Relaxed crystal structures

Dy30O43(SO2) (P-1), no spin, relaxed in r2SCAN:
{"group": "P-1", "cell": {"a": 11.196, "b": 11.302, "c": 8.633, "alpha": 98.47, "beta": 94.98, "gamma": 101.45}, "sites": [["S", "1a", 0, 0, 0], ["Dy", "2i", 0.3489, 0.4447, 0.9925], ["Dy", "2i", 0.1357, 0.6297, 0.9925], ["Dy", "2i", 0.9118, 0.7798, 0.9954], ["Dy", "2i", 0.7215, 0.0152, 0.979], ["Dy", "2i", 0.5448, 0.2357, 0.9859], ["Dy", "2i", 0.3833, 0.4896, 0.6337], ["Dy", "2i", 0.1895, 0.6992, 0.6486], ["Dy", "2i", 0.9915, 0.9059, 0.6536], ["Dy", "2i", 0.8019, 0.1034, 0.6358], ["Dy", "2i", 0.591, 0.2899, 0.6335], ["Dy", "2i", 0.6616, 0.764, 0.6749], ["Dy", "2i", 0.4722, 0.9705, 0.6807], ["Dy", "2i", 0.2724, 0.1692, 0.6923], ["Dy", "2i", 0.0597, 0.3695, 0.6903], ["Dy", "2i", 0.8672, 0.5699, 0.6688], ["O", "1g", 0, 0.5, 0.5], ["O", "2i", 0.2142, 0.312, 0.5067], ["O", "2i", 0.4166, 0.1136, 0.516], ["O", "2i", 0.2464, 0.3393, 0.1678], ["O", "2i", 0.0356, 0.511, 0.1545], ["O", "2i", 0.8058, 0.6952, 0.16], ["O", "2i", 0.6175, 0.9209, 0.1515], ["O", "2i", 0.4411, 0.1336, 0.1615], ["O", "2i", 0.4828, 0.5888, 0.8781], ["O", "2i", 0.2829, 0.8, 0.8912], ["O", "2i", 0.1317, 1.0452, 0.8638], ["O", "2i", 0.9318, 0.2347, 0.8377], ["O", "2i", 0.6911, 0.3848, 0.8782], ["O", "2i", 0.5176, 0.6226, 0.5292], ["O", "2i", 0.3194, 0.8317, 0.5377], ["O", "2i", 0.124, 0.0296, 0.5328], ["O", "2i", 0.9363, 0.2249, 0.5099], ["O", "2i", 0.7284, 0.4196, 0.5293], ["O", "2i", 0.5655, 0.6718, 0.2166], ["O", "2i", 0.3627, 0.8768, 0.2199], ["O", "2i", 0.1967, 0.0652, 0.2445], ["O", "2i", 0.9797, 0.2637, 0.2077], ["O", "2i", 0.7815, 0.4621, 0.2221]]}
